Relaxed point defects in La2IrSi3 (Fmmm)

Each is one defect in a periodic cell, named by the atoms that it adds and removes. Nearby atoms may have rearranged, and its site needn't be the most stable one. Unless it was free, the lattice is the bulk crystal's, which may come from another functional.

One La vacancy (Ir10La19Si30), relaxed in r2SCAN+rVV10:
59
Lattice="8.2898 7.1552 4.3718 8.2898 -7.1552 4.3718 -20.7246 0 -21.859" pbc="T T T"
Ir -12.436 -2.393 -17.479
Si -14.513 -1.207 -17.48
Si -14.513 1.207 -17.48
Ir -12.436 2.393 -17.479
La -10.391 -3.61 -15.298
La -12.44 0 -15.339
La -8.285 0 -15.27
La -10.391 3.61 -15.298
Si -6.202 -1.196 -13.157
Si -6.202 1.196 -13.157
Si -8.313 -4.763 -13.105
Ir -8.27 -2.381 -13.107
Si -10.344 -1.204 -13.111
Si -10.344 1.204 -13.111
Ir -8.27 2.381 -13.107
Si -8.313 4.763 -13.105
La -8.257 0 -10.965
La -6.194 -3.549 -10.93
La -6.194 3.549 -10.93
Si -4.138 -4.783 -8.753
Si -6.182 -1.19 -8.752
Si -6.182 1.19 -8.752
Si -4.138 4.783 -8.753
Ir -4.145 -2.432 -8.708
Si -2.108 -1.192 -8.743
Si -2.108 1.192 -8.743
Ir -4.145 2.432 -8.708
La -2.086 -3.575 -6.555
La -4.147 0 -6.58
La -2.086 3.575 -6.555
La -0.006 0 -6.526
Si 0.024 -4.77 -4.364
Ir -0.005 -2.388 -4.392
Si -2.078 -1.206 -4.367
Si 2.067 -1.203 -4.38
Si -2.078 1.206 -4.367
Si 2.067 1.203 -4.38
Ir -0.005 2.388 -4.392
Si 0.024 4.77 -4.364
La 2.094 -3.582 -2.2
La 0.001 0 -2.242
La 4.15 0 -2.157
La 2.094 3.582 -2.2
Si 4.135 -4.751 0.014
Ir 4.133 -2.37 0.009
Si 2.064 -1.195 -0.047
Si 6.22 -1.204 0.009
Si 2.064 1.195 -0.047
Si 6.22 1.204 0.009
Ir 4.133 2.37 0.009
Si 4.135 4.751 0.014
La 6.216 -3.576 2.19
La 4.121 0 2.154
La 8.284 0 2.219
La 6.216 3.576 2.19
Si 8.295 -4.772 4.327
Si 8.295 4.772 4.327
Si 10.357 -1.206 4.385
Si 10.357 1.206 4.385
